Relaxed point defects in CaRu2B2 (I4/mmm)

Each is one defect in a periodic cell, named by the atoms that it adds and removes. Nearby atoms may have rearranged, and its site needn't be the most stable one. Unless it was free, the lattice is the bulk crystal's, which may come from another functional.

One interstitial Ne atom (B26Ca13NeRu26), relaxed in r2SCAN with the lattice free:
66
Lattice="0 0 9.8952 -9.9296 -2.0001 -4.9476 1.9861 -10.0014 4.9476" pbc="T T T"
B -7.965 -3.995 -2.972
Ru -7.962 -1.989 -2.464
B -5.969 -1.99 -1.871
Ca -7.945 -11.615 0
Ca -7.931 -7.889 0
Ca -7.989 -3.969 0
Ca -3.979 -3.987 0
B -5.973 -9.989 1.868
B -5.971 -6.007 1.866
B -1.994 -6.012 1.868
B -5.969 -1.99 1.871
B -1.988 -2.006 1.978
Ru -5.966 -3.999 2.443
Ru -7.956 -9.991 2.5
Ru -3.984 -9.997 2.477
Ru -5.972 -7.997 2.478
Ru -1.995 -8.005 2.478
Ru -7.963 -6.001 2.465
Ru -3.983 -6.005 2.477
Ru -0.011 -6.011 2.5
Ru -1.991 -4.012 2.484
Ru -7.962 -1.989 2.464
Ru -3.988 -2.002 2.505
Ru -0.012 -2 2.656
B -7.965 -3.995 2.972
B -7.961 -7.994 3.089
B -3.984 -8.001 3.09
B -0.006 -8.008 3.089
B -3.984 -4.011 3.077
B -0.013 -4.024 3.147
Ca -5.941 -9.982 4.948
Ca -1.983 -10.027 4.948
Ca -5.984 -5.975 4.948
Ca -2.026 -6.019 4.948
Ca -5.975 -2.014 4.948
Ca -1.966 -2.032 4.948
B -0.013 -4.024 6.748
B -7.961 -7.994 6.806
B -3.984 -8.001 6.805
B -0.006 -8.008 6.806
B -3.984 -4.011 6.818
Ru -0.012 -2 7.239
Ru -7.956 -9.991 7.395
Ru -3.984 -9.997 7.418
Ru -0.004 -10 7.431
Ru -5.972 -7.997 7.417
Ru -1.995 -8.005 7.417
Ru -7.963 -6.001 7.43
Ru -3.983 -6.005 7.418
Ru -0.011 -6.011 7.395
Ru -1.991 -4.012 7.411
Ru -3.988 -2.002 7.39
Ru -5.966 -3.999 7.452
B -1.988 -2.006 7.917
B -5.973 -9.989 8.027
B -1.996 -9.995 8.029
B -5.971 -6.007 8.029
B -1.994 -6.012 8.027
B 1.976 -9.978 8.095
Ca -0.036 -8.113 9.895
Ca -3.984 -8.001 9.895
Ca -0.02 -4.387 9.895
Ne -0.023 -2 9.895
B 1.976 -9.978 11.695
B -1.996 -9.995 11.761
Ru -0.004 -10 12.359
